Relaxed structures: Fm-3m Cu(100) on Fd-3m Ge(100)

5 cells of Cu(100) on 2 of Ge(100), with [031] along [001]; the film is strained by +0.2% and +0.2% in the plane and −0.3% along its normal. The learned potential PET-MAD placed the film on the substrate, for up to three pairs of terminations. DFT then relaxed up to 6 Å on each side of the interface, with the rest of the substrate held and the rest of the film rigid, and the same atoms of each slab alone.

The strained slab of Fm-3m Cu(100) alone (Cu35), relaxed in r2SCAN+rVV10:
35
Lattice="4.0008 4.0008 0 -4.0008 4.0008 0 0 0 24" pbc="T T F"
Cu 1.043 1.147 6.738
Cu -1.357 1.949 6.738
Cu 1.843 3.549 6.738
Cu -0.558 4.348 6.738
Cu 0.243 6.748 6.738
Cu 0.243 2.748 8.459
Cu -2.158 3.548 8.459
Cu 3.443 4.348 8.458
Cu 1.043 5.148 8.459
Cu -1.358 5.949 8.458
Cu 1.043 1.148 10.232
Cu -1.358 1.948 10.232
Cu 1.843 3.548 10.232
Cu -0.558 4.349 10.232
Cu 0.242 6.749 10.232
Cu 0.243 2.748 12.002
Cu -2.158 3.548 12.002
Cu 3.443 4.348 12.002
Cu 1.043 5.149 12.002
Cu -1.358 5.949 12.002
Cu 1.043 1.148 13.749
Cu -1.358 1.948 13.749
Cu 1.843 3.549 13.749
Cu -0.557 4.349 13.749
Cu 0.243 6.749 13.749
Cu 0.241 2.746 15.521
Cu -2.159 3.546 15.521
Cu 3.442 4.346 15.521
Cu 1.041 5.146 15.521
Cu -1.359 5.947 15.521
Cu 1.042 1.145 17.232
Cu -1.359 1.945 17.232
Cu 1.842 3.545 17.232
Cu -0.558 4.345 17.232
Cu 0.242 6.746 17.232
